Relaxed structures from a DFT study of Te on Cu's site at the top of the slip by 1/2[1-10] on (110) in Cu (Fm-3m)

They can include metastable forms and reference structures, such as a clean host or a free molecule. Learned potentials proposed many of the starting structures, and made any amorphous part.

A guest at one site (Cu135Te), relaxed in r2SCAN with the slip held:
136
Lattice="5.0568 -7.1514 0 5.0568 7.1514 0 0 -1.7878 21.5596" pbc="T T T"
Cu 3.795 -5.361 0.699
Cu 6.319 -5.361 0.699
Cu 1.264 -1.791 0.699
Cu 3.792 -1.784 0.705
Cu 6.322 -1.784 0.705
Cu 8.85 -1.791 0.699
Cu 3.79 1.785 0.704
Cu 6.324 1.785 0.704
Cu 5.057 -7.151 1.95
Cu 2.53 -3.576 1.955
Cu 5.057 -3.571 1.957
Cu 7.584 -3.576 1.955
Cu 2.525 0 1.957
Cu 5.057 0.001 1.965
Cu 7.589 0 1.957
Cu 5.057 3.57 1.956
Cu 3.793 -5.361 3.206
Cu 6.32 -5.361 3.206
Cu 1.264 -1.791 3.205
Cu 3.791 -1.784 3.219
Cu 6.323 -1.784 3.219
Cu 8.85 -1.791 3.205
Cu 3.79 1.785 3.22
Cu 6.324 1.785 3.22
Cu 5.057 -7.152 4.443
Cu 2.529 -3.576 4.465
Cu 5.057 -3.57 4.464
Cu 7.584 -3.576 4.465
Cu 2.53 0 4.467
Cu 5.057 0.001 4.485
Cu 7.583 0 4.467
Cu 5.057 3.57 4.462
Cu 3.786 -5.361 5.709
Cu 6.328 -5.361 5.709
Cu 1.271 -1.792 5.707
Cu 3.799 -1.79 5.742
Cu 6.314 -1.79 5.742
Cu 8.843 -1.792 5.707
Cu 3.799 1.793 5.741
Cu 6.315 1.793 5.741
Cu 5.057 -7.155 6.89
Cu 2.528 -3.575 6.973
Cu 5.057 -3.593 6.972
Cu 7.585 -3.575 6.973
Cu 2.556 0 6.968
Cu 5.057 0.004 7.004
Cu 7.558 0 6.968
Cu 5.057 3.591 6.972
Cu 3.734 -5.332 8.22
Cu 6.38 -5.332 8.22
Cu 1.323 -1.822 8.217
Cu 8.791 -1.822 8.217
Cu 3.817 -1.821 8.295
Cu 6.297 -1.821 8.295
Cu 3.816 1.823 8.298
Cu 6.297 1.823 8.298
Te 5.057 -7.152 9.541
Cu 2.53 -3.575 9.484
Cu 5.057 -3.622 9.464
Cu 7.583 -3.575 9.484
Cu 2.662 -0.001 9.461
Cu 5.057 0 9.477
Cu 7.451 -0.001 9.461
Cu 5.057 3.623 9.466
Cu 2.529 -1.793 11.006
Cu 5.057 -1.814 10.959
Cu 7.585 -1.793 11.006
Cu 2.53 1.793 11.006
Cu 5.057 1.812 10.962
Cu 7.583 1.793 11.006
Cu 5.057 -5.279 11.149
Cu 5.057 5.281 11.152
Cu 3.798 -0.002 12.132
Cu 6.315 -0.002 12.132
Cu 3.781 -3.552 12.195
Cu 6.333 -3.552 12.195
Cu 3.781 3.552 12.197
Cu 6.333 3.552 12.197
Cu 1.279 0.002 12.259
Cu 8.834 0.002 12.259
Cu 5.057 -5.348 13.545
Cu 2.523 -1.786 13.478
Cu 5.057 -1.774 13.456
Cu 7.591 -1.786 13.478
Cu 2.523 1.786 13.477
Cu 5.057 1.771 13.458
Cu 7.591 1.786 13.477
Cu 5.057 5.353 13.546
Cu 3.79 -3.559 14.73
Cu 6.324 -3.559 14.73
Cu 3.789 -0.001 14.705
Cu 6.324 -0.001 14.705
Cu 3.791 3.559 14.73
Cu 6.323 3.559 14.73
Cu 1.263 0.001 14.755
Cu 8.85 0.001 14.755
Cu 5.057 -5.352 16.007
Cu 2.523 -1.786 15.985
Cu 5.057 -1.777 15.975
Cu 7.59 -1.786 15.985
Cu 2.525 1.787 15.985
Cu 5.057 1.776 15.977
Cu 7.589 1.787 15.985
Cu 5.057 5.352 16.008
Cu 3.791 -3.568 17.241
Cu 6.323 -3.568 17.241
Cu 3.789 -0.001 17.233
Cu 6.325 -0.001 17.233
Cu 3.792 3.568 17.241
Cu 6.322 3.568 17.241
Cu 1.26 0.001 17.25
Cu 8.853 0.001 17.25
Cu 5.057 -5.356 18.503
Cu 2.524 -1.788 18.494
Cu 5.057 -1.783 18.49
Cu 7.59 -1.788 18.494
Cu 2.526 1.788 18.495
Cu 5.057 1.781 18.491
Cu 7.588 1.788 18.495
Cu 5.057 5.359 18.503
Cu 3.789 -0.002 19.749
Cu 6.324 -0.002 19.749
Cu 3.791 -3.57 19.752
Cu 6.323 -3.57 19.752
Cu 1.262 0.001 19.753
Cu 8.851 0.001 19.753
Cu 3.794 3.571 19.751
Cu 6.32 3.571 19.751
Cu 5.057 -5.358 21.007
Cu 2.524 -1.787 21.006
Cu 5.057 -1.785 21.006
Cu 7.589 -1.787 21.006
Cu 2.527 1.787 21.005
Cu 5.057 1.781 21.005
Cu 7.587 1.787 21.005
Cu 5.057 5.361 21.008

A guest at one site (Cu135Te), relaxed in r2SCAN with the slip held:
136
Lattice="5.0568 -7.1514 0 5.0568 7.1514 0 0 -1.7878 21.5596" pbc="T T T"
Cu 3.795 -5.363 0.696
Cu 6.321 -5.363 0.695
Cu 1.264 -1.792 0.697
Cu 3.794 -1.788 0.695
Cu 6.321 -1.784 0.696
Cu 8.848 -1.788 0.695
Cu 3.79 1.788 0.696
Cu 6.321 1.788 0.702
Cu 5.058 -7.153 1.953
Cu 2.531 -3.578 1.959
Cu 5.058 -3.574 1.953
Cu 7.584 -3.574 1.953
Cu 2.528 -0.001 1.953
Cu 5.055 0.002 1.959
Cu 7.587 0.002 1.959
Cu 5.054 3.573 1.959
Cu 3.793 -5.363 3.213
Cu 6.321 -5.363 3.199
Cu 1.264 -1.79 3.211
Cu 3.793 -1.788 3.211
Cu 6.321 -1.786 3.212
Cu 8.849 -1.788 3.211
Cu 3.792 1.788 3.213
Cu 6.321 1.788 3.222
Cu 5.055 -7.152 4.465
Cu 2.524 -3.574 4.476
Cu 5.054 -3.577 4.466
Cu 7.588 -3.577 4.466
Cu 2.53 0 4.465
Cu 5.061 0 4.477
Cu 7.58 0 4.477
Cu 5.061 3.577 4.476
Cu 3.773 -5.363 5.733
Cu 6.321 -5.365 5.683
Cu 1.264 -1.784 5.738
Cu 3.792 -1.787 5.717
Cu 6.321 -1.793 5.738
Cu 8.85 -1.787 5.717
Cu 3.812 1.788 5.733
Cu 6.321 1.79 5.749
Cu 5.014 -7.196 6.963
Cu 2.516 -3.56 6.994
Cu 5.013 -3.532 6.966
Cu 7.629 -3.532 6.966
Cu 2.571 -0.044 6.963
Cu 5.069 -0.014 6.993
Cu 7.573 -0.014 6.993
Cu 5.07 3.591 6.994
Cu 3.687 -5.364 8.329
Cu 1.264 -1.752 8.317
Cu 3.793 -1.788 8.28
Cu 6.321 -1.825 8.319
Cu 8.849 -1.788 8.28
Cu 3.898 1.788 8.329
Cu 6.321 1.788 8.309
Te 6.321 -5.36 8.405
Cu 2.485 -3.544 9.471
Cu 5.101 -0.033 9.469
Cu 7.541 -0.033 9.469
Cu 5.1 3.607 9.471
Cu 4.937 -7.215 9.575
Cu 4.934 -3.511 9.581
Cu 7.708 -3.511 9.581
Cu 2.648 -0.064 9.575
Cu 5.034 1.786 10.949
Cu 7.608 1.786 10.949
Cu 2.518 -1.827 11.042
Cu 5.069 -1.746 11.042
Cu 7.573 -1.746 11.042
Cu 5.067 5.324 11.042
Cu 5.053 -5.364 11.062
Cu 2.532 1.787 11.062
Cu 3.803 -3.576 12.163
Cu 6.321 -3.558 12.164
Cu 1.264 -0.015 12.163
Cu 3.784 0 12.168
Cu 6.321 0.041 12.164
Cu 8.858 0 12.168
Cu 6.321 3.533 12.161
Cu 3.783 3.575 12.163
Cu 5.066 -5.363 13.487
Cu 2.527 -1.802 13.481
Cu 5.058 -1.775 13.481
Cu 7.584 -1.775 13.481
Cu 2.519 1.789 13.487
Cu 5.046 1.788 13.455
Cu 7.596 1.788 13.455
Cu 5.058 5.35 13.481
Cu 3.796 -3.577 14.71
Cu 6.321 -3.568 14.712
Cu 1.264 -0.009 14.711
Cu 3.788 0.002 14.71
Cu 6.321 0.012 14.709
Cu 8.854 0.002 14.71
Cu 3.789 3.575 14.71
Cu 6.321 3.564 14.709
Cu 5.061 -5.363 15.976
Cu 2.528 -1.793 15.977
Cu 5.056 -1.783 15.976
Cu 7.586 -1.783 15.976
Cu 2.524 1.788 15.976
Cu 5.053 1.788 15.971
Cu 7.589 1.788 15.971
Cu 5.058 5.359 15.977
Cu 3.794 -3.576 17.227
Cu 6.321 -3.57 17.227
Cu 1.264 -0.003 17.227
Cu 3.789 0.001 17.226
Cu 6.321 0.003 17.226
Cu 8.853 0.001 17.226
Cu 3.791 3.575 17.227
Cu 6.321 3.571 17.227
Cu 5.059 -5.363 18.485
Cu 2.527 -1.79 18.487
Cu 5.055 -1.784 18.487
Cu 7.587 -1.784 18.487
Cu 2.526 1.788 18.485
Cu 5.054 1.786 18.486
Cu 7.588 1.786 18.486
Cu 5.058 5.361 18.487
Cu 3.794 -3.577 19.742
Cu 6.321 -3.572 19.741
Cu 1.264 -0.001 19.743
Cu 3.789 0.001 19.743
Cu 6.321 0.001 19.743
Cu 8.853 0.001 19.743
Cu 3.791 3.575 19.742
Cu 6.321 3.571 19.742
Cu 5.059 -5.362 21.001
Cu 2.527 -1.79 21.001
Cu 5.056 -1.785 21.002
Cu 7.586 -1.785 21.002
Cu 2.526 1.789 21.001
Cu 5.054 1.786 21.002
Cu 7.588 1.786 21.002
Cu 5.058 5.362 21.001

A guest at one site (Cu135Te), relaxed in r2SCAN with the slip held:
136
Lattice="5.0568 -7.1514 0 5.0568 7.1514 0 0 -1.7878 21.5596" pbc="T T T"
Cu 3.793 -5.36 0.684
Cu 6.32 -5.36 0.684
Cu 1.263 -1.791 0.685
Cu 3.79 -1.785 0.694
Cu 6.323 -1.785 0.694
Cu 8.85 -1.791 0.685
Cu 3.789 1.784 0.695
Cu 6.324 1.784 0.695
Cu 5.057 -7.151 1.925
Cu 2.529 -3.576 1.946
Cu 5.057 -3.571 1.946
Cu 7.585 -3.576 1.946
Cu 2.527 0 1.948
Cu 7.587 0 1.948
Cu 5.057 3.571 1.946
Cu 5.057 0 1.961
Cu 3.789 -5.36 3.198
Cu 6.324 -5.36 3.198
Cu 1.266 -1.792 3.198
Cu 3.796 -1.788 3.217
Cu 6.318 -1.788 3.217
Cu 8.847 -1.792 3.198
Cu 3.796 1.789 3.217
Cu 6.318 1.789 3.217
Cu 5.057 -7.153 4.388
Cu 2.528 -3.575 4.46
Cu 5.057 -3.576 4.472
Cu 7.586 -3.575 4.46
Cu 2.548 0.001 4.466
Cu 5.057 0.002 4.49
Cu 7.566 0.001 4.466
Cu 5.057 3.574 4.472
Cu 3.745 -5.303 5.712
Cu 6.369 -5.303 5.712
Cu 1.311 -1.849 5.709
Cu 8.803 -1.849 5.709
Cu 3.803 -1.807 5.752
Cu 6.31 -1.807 5.752
Cu 3.804 1.808 5.754
Cu 6.31 1.808 5.754
Cu 2.528 -3.575 7.039
Cu 5.057 -3.579 7.026
Cu 7.586 -3.575 7.039
Cu 2.622 0 7.015
Cu 5.057 0 6.998
Cu 7.491 0 7.015
Cu 5.057 3.579 7.025
Te 5.057 -7.151 7.056
Cu 3.798 -1.803 8.322
Cu 6.315 -1.803 8.322
Cu 3.798 1.802 8.326
Cu 6.316 1.802 8.326
Cu 3.756 -5.319 8.454
Cu 6.357 -5.319 8.454
Cu 1.301 -1.831 8.451
Cu 8.813 -1.831 8.451
Cu 2.529 -3.575 9.545
Cu 7.585 -3.575 9.545
Cu 5.057 -3.535 9.512
Cu 2.591 -0.001 9.519
Cu 5.057 -0.003 9.456
Cu 7.522 -0.001 9.519
Cu 5.057 3.537 9.511
Cu 5.057 -7.148 9.672
Cu 5.057 -5.297 11.024
Cu 2.508 -1.779 11.007
Cu 5.057 -1.753 10.997
Cu 7.605 -1.779 11.007
Cu 2.505 1.778 11.005
Cu 5.057 1.751 10.996
Cu 7.608 1.778 11.005
Cu 5.057 5.301 11.022
Cu 1.247 0 12.143
Cu 8.866 0 12.143
Cu 3.787 -3.545 12.16
Cu 6.327 -3.545 12.16
Cu 3.782 0 12.168
Cu 6.332 0 12.168
Cu 3.788 3.546 12.157
Cu 6.326 3.546 12.157
Cu 5.057 -5.352 13.462
Cu 2.517 -1.784 13.462
Cu 5.057 -1.778 13.463
Cu 7.597 -1.784 13.462
Cu 2.518 1.785 13.46
Cu 5.057 1.778 13.463
Cu 7.595 1.785 13.46
Cu 5.057 5.35 13.461
Cu 3.791 -3.569 14.701
Cu 6.323 -3.569 14.701
Cu 1.258 0 14.694
Cu 3.788 0 14.706
Cu 6.326 0 14.706
Cu 8.855 0 14.694
Cu 3.792 3.569 14.701
Cu 6.321 3.569 14.701
Cu 5.057 -5.358 15.961
Cu 2.524 -1.787 15.962
Cu 5.057 -1.786 15.965
Cu 7.59 -1.787 15.962
Cu 2.526 1.787 15.962
Cu 5.057 1.784 15.967
Cu 7.588 1.787 15.962
Cu 5.057 5.361 15.961
Cu 3.791 -3.572 17.218
Cu 6.323 -3.572 17.218
Cu 1.262 0.001 17.213
Cu 3.79 -0.002 17.222
Cu 6.324 -0.002 17.222
Cu 8.852 0.001 17.213
Cu 3.793 3.573 17.218
Cu 6.32 3.573 17.218
Cu 5.057 -5.36 18.473
Cu 2.524 -1.787 18.475
Cu 5.057 -1.786 18.479
Cu 7.59 -1.787 18.475
Cu 2.527 1.787 18.475
Cu 5.057 1.783 18.478
Cu 7.587 1.787 18.475
Cu 5.057 5.363 18.475
Cu 3.791 -3.573 19.735
Cu 6.322 -3.573 19.735
Cu 1.262 0.002 19.731
Cu 3.79 -0.003 19.737
Cu 6.324 -0.003 19.737
Cu 8.852 0.002 19.731
Cu 3.794 3.573 19.733
Cu 6.32 3.573 19.733
Cu 5.057 -5.358 20.991
Cu 2.525 -1.788 20.99
Cu 5.057 -1.788 20.998
Cu 7.588 -1.788 20.99
Cu 2.527 1.788 20.99
Cu 5.057 1.782 20.992
Cu 7.586 1.788 20.99
Cu 5.057 5.364 20.987

A guest at one site (Cu135Te), relaxed in r2SCAN with the slip held:
136
Lattice="5.0568 -7.1514 0 5.0568 7.1514 0 0 -1.7878 21.5596" pbc="T T T"
Te 6.321 -5.363 0.713
Cu 1.264 -1.801 0.715
Cu 3.793 -1.788 0.715
Cu 6.321 -1.774 0.715
Cu 8.849 -1.788 0.715
Cu 3.889 1.788 0.715
Cu 6.321 1.788 0.715
Cu 8.753 1.788 0.715
Cu 5.01 -7.215 2.047
Cu 2.518 -3.564 1.998
Cu 2.575 -0.064 2.047
Cu 5.067 -0.012 1.997
Cu 7.575 -0.012 1.997
Cu 5.067 3.587 1.998
Cu 5.011 -3.51 2.05
Cu 7.631 -3.51 2.05
Cu 3.776 -5.364 3.288
Cu 1.264 -1.792 3.283
Cu 3.793 -1.789 3.299
Cu 6.321 -1.781 3.283
Cu 8.849 -1.789 3.299
Cu 3.81 1.788 3.288
Cu 6.321 1.786 3.258
Cu 6.321 -5.361 3.37
Cu 2.526 -3.578 4.533
Cu 5.059 0.001 4.534
Cu 7.583 0.001 4.534
Cu 5.059 3.574 4.533
Cu 5.054 -7.156 4.553
Cu 5.055 -3.57 4.555
Cu 7.586 -3.57 4.555
Cu 2.531 -0.005 4.553
Cu 3.795 -5.364 5.808
Cu 6.321 -5.363 5.835
Cu 1.264 -1.794 5.812
Cu 3.792 -1.788 5.812
Cu 6.321 -1.781 5.812
Cu 8.85 -1.788 5.812
Cu 3.79 1.788 5.808
Cu 6.321 1.787 5.794
Cu 2.531 -3.579 7.042
Cu 5.053 0.004 7.042
Cu 7.589 0.004 7.042
Cu 5.054 3.572 7.042
Cu 5.058 -7.155 7.052
Cu 5.058 -3.572 7.052
Cu 7.584 -3.572 7.052
Cu 2.527 -0.004 7.052
Cu 6.321 1.788 8.346
Cu 3.796 -5.363 8.355
Cu 6.321 -5.364 8.361
Cu 1.264 -1.792 8.355
Cu 3.792 -1.788 8.357
Cu 6.321 -1.783 8.355
Cu 8.85 -1.788 8.357
Cu 3.789 1.788 8.355
Cu 5.059 -7.153 9.502
Cu 2.529 -3.579 9.497
Cu 5.058 -3.573 9.502
Cu 7.584 -3.573 9.502
Cu 2.526 -0.002 9.502
Cu 5.054 0.003 9.497
Cu 7.587 0.003 9.497
Cu 5.056 3.572 9.497
Cu 5.056 -5.364 10.973
Cu 2.528 -1.791 10.975
Cu 5.055 -1.783 10.976
Cu 7.587 -1.783 10.976
Cu 2.529 1.788 10.973
Cu 5.055 1.787 10.976
Cu 7.587 1.787 10.976
Cu 5.057 5.36 10.975
Cu 3.794 -3.576 12.12
Cu 6.321 -3.573 12.116
Cu 1.264 -0.001 12.118
Cu 3.789 0.001 12.121
Cu 6.321 0.002 12.123
Cu 8.852 0.001 12.121
Cu 3.791 3.575 12.12
Cu 6.321 3.572 12.122
Cu 5.059 -5.361 13.426
Cu 2.527 -1.79 13.427
Cu 5.056 -1.785 13.429
Cu 7.586 -1.785 13.429
Cu 2.526 1.79 13.426
Cu 5.054 1.785 13.43
Cu 7.588 1.785 13.43
Cu 5.058 5.361 13.427
Cu 3.793 -3.576 14.662
Cu 6.321 -3.57 14.663
Cu 1.264 0 14.658
Cu 3.789 0 14.664
Cu 6.321 0 14.671
Cu 8.853 0 14.664
Cu 3.792 3.576 14.662
Cu 6.321 3.57 14.665
Cu 5.058 -5.36 15.924
Cu 2.527 -1.791 15.924
Cu 5.055 -1.784 15.933
Cu 7.587 -1.784 15.933
Cu 2.527 1.792 15.924
Cu 5.053 1.784 15.934
Cu 7.589 1.784 15.934
Cu 5.058 5.36 15.924
Cu 3.793 -3.576 17.179
Cu 6.321 -3.569 17.179
Cu 1.264 0 17.157
Cu 3.79 0 17.183
Cu 6.321 0.001 17.197
Cu 8.852 0 17.183
Cu 3.792 3.576 17.179
Cu 6.321 3.568 17.179
Cu 5.055 -5.358 18.434
Cu 2.53 -1.794 18.432
Cu 2.531 1.793 18.434
Cu 5.056 5.357 18.432
Cu 5.059 -1.785 18.454
Cu 7.583 -1.785 18.454
Cu 5.059 1.787 18.453
Cu 7.583 1.787 18.453
Cu 1.264 -0.002 19.62
Cu 3.792 -3.575 19.692
Cu 6.321 -3.57 19.708
Cu 3.809 0 19.703
Cu 6.321 0.002 19.732
Cu 8.833 0 19.703
Cu 3.793 3.576 19.692
Cu 6.321 3.568 19.708
Cu 5.01 -5.298 20.944
Cu 2.575 -1.854 20.941
Cu 2.575 1.853 20.944
Cu 5.011 5.297 20.941
Cu 5.067 -1.799 20.992
Cu 7.575 -1.799 20.992
Cu 5.067 1.8 20.993
Cu 7.575 1.8 20.993

A guest at one site (Cu135Te), relaxed in r2SCAN with the slip held:
136
Lattice="5.0568 -7.1514 0 5.0568 7.1514 0 0 -1.7878 21.5596" pbc="T T T"
Cu 1.254 -1.776 0.733
Cu 8.86 -1.776 0.733
Cu 3.803 1.775 0.731
Cu 6.31 1.775 0.731
Cu 3.746 -1.722 0.786
Cu 6.367 -1.722 0.786
Cu 1.311 1.723 0.783
Cu 8.802 1.723 0.783
Cu 5.057 -7.157 2.017
Cu 2.511 -3.576 2.021
Cu 7.602 -3.576 2.021
Cu 2.529 -0.001 2.032
Cu 5.057 0.008 2.017
Cu 7.585 -0.001 2.032
Cu 5.057 3.574 1.992
Cu 5.057 -3.574 2.104
Cu 3.79 -5.368 3.293
Cu 6.323 -5.368 3.293
Cu 1.261 -1.79 3.272
Cu 3.791 -1.782 3.294
Cu 6.322 -1.782 3.294
Cu 8.852 -1.79 3.272
Cu 3.795 1.789 3.272
Cu 6.318 1.789 3.272
Cu 5.057 -7.158 4.541
Cu 2.531 -3.576 4.538
Cu 7.583 -3.576 4.538
Cu 2.528 0 4.541
Cu 5.057 0.007 4.54
Cu 7.586 0 4.541
Cu 5.057 3.575 4.524
Cu 5.057 -3.576 4.562
Cu 3.794 -5.367 5.807
Cu 6.32 -5.367 5.807
Cu 1.267 -1.792 5.797
Cu 3.794 -1.785 5.807
Cu 6.32 -1.785 5.807
Cu 8.847 -1.792 5.797
Cu 3.789 1.792 5.796
Cu 6.324 1.792 5.796
Cu 5.057 -7.156 7.041
Cu 2.532 -3.576 7.041
Cu 5.057 -3.577 7.046
Cu 7.582 -3.576 7.041
Cu 2.528 0 7.042
Cu 5.057 0.006 7.04
Cu 7.586 0 7.042
Cu 5.057 3.576 7.035
Cu 3.794 -5.365 8.348
Cu 6.319 -5.365 8.348
Cu 1.265 -1.79 8.344
Cu 3.793 -1.786 8.347
Cu 6.32 -1.786 8.347
Cu 8.848 -1.79 8.344
Cu 3.79 1.79 8.343
Cu 6.323 1.79 8.343
Cu 5.057 -7.155 9.494
Cu 2.531 -3.576 9.492
Cu 5.057 -3.575 9.494
Cu 7.583 -3.576 9.492
Cu 2.528 0 9.493
Cu 5.057 0.004 9.491
Cu 7.586 0 9.493
Cu 5.057 3.574 9.491
Cu 5.057 -5.365 10.966
Cu 2.529 -1.788 10.967
Cu 5.057 -1.784 10.966
Cu 7.584 -1.788 10.967
Cu 2.526 1.788 10.968
Cu 5.057 1.789 10.969
Cu 7.588 1.788 10.968
Cu 5.057 5.36 10.969
Cu 3.794 -3.574 12.112
Cu 6.319 -3.574 12.112
Cu 1.263 -0.002 12.113
Cu 3.791 0.002 12.116
Cu 6.322 0.002 12.116
Cu 8.85 -0.002 12.113
Cu 3.79 3.574 12.117
Cu 6.323 3.574 12.117
Cu 5.057 -5.363 13.414
Cu 2.529 -1.788 13.418
Cu 5.057 -1.783 13.419
Cu 7.584 -1.788 13.418
Cu 2.525 1.788 13.419
Cu 5.057 1.788 13.425
Cu 7.589 1.788 13.419
Cu 5.057 5.358 13.421
Cu 3.794 -3.572 14.653
Cu 6.32 -3.572 14.653
Cu 1.263 -0.003 14.653
Cu 3.79 0.004 14.663
Cu 6.323 0.004 14.663
Cu 8.851 -0.003 14.653
Cu 3.789 3.571 14.664
Cu 6.324 3.571 14.664
Cu 5.057 -5.363 15.898
Cu 2.529 -1.788 15.919
Cu 5.057 -1.781 15.92
Cu 7.585 -1.788 15.919
Cu 2.526 1.788 15.922
Cu 5.057 1.788 15.936
Cu 7.587 1.788 15.922
Cu 5.057 5.357 15.92
Cu 3.79 -3.571 17.167
Cu 6.323 -3.571 17.167
Cu 1.266 -0.006 17.166
Cu 3.795 0.002 17.188
Cu 6.318 0.002 17.188
Cu 8.848 -0.006 17.166
Cu 3.795 3.574 17.188
Cu 6.318 3.574 17.188
Cu 5.057 -5.365 18.356
Cu 2.528 -1.787 18.428
Cu 5.057 -1.782 18.444
Cu 7.586 -1.787 18.428
Cu 2.546 1.788 18.439
Cu 7.568 1.788 18.439
Cu 5.057 5.356 18.444
Cu 5.057 1.79 18.468
Cu 3.745 -3.511 19.677
Cu 6.368 -3.511 19.677
Cu 1.311 -0.066 19.674
Cu 8.803 -0.066 19.674
Cu 3.803 -0.011 19.727
Cu 6.311 -0.011 19.727
Cu 3.803 3.588 19.729
Cu 6.31 3.588 19.729
Te 5.057 -5.364 21.01
Cu 2.528 -1.788 21.01
Cu 5.057 -1.775 21.01
Cu 7.585 -1.788 21.01
Cu 2.625 1.788 21.01
Cu 5.057 1.788 21.01
Cu 7.489 1.788 21.01
Cu 5.057 5.351 21.009
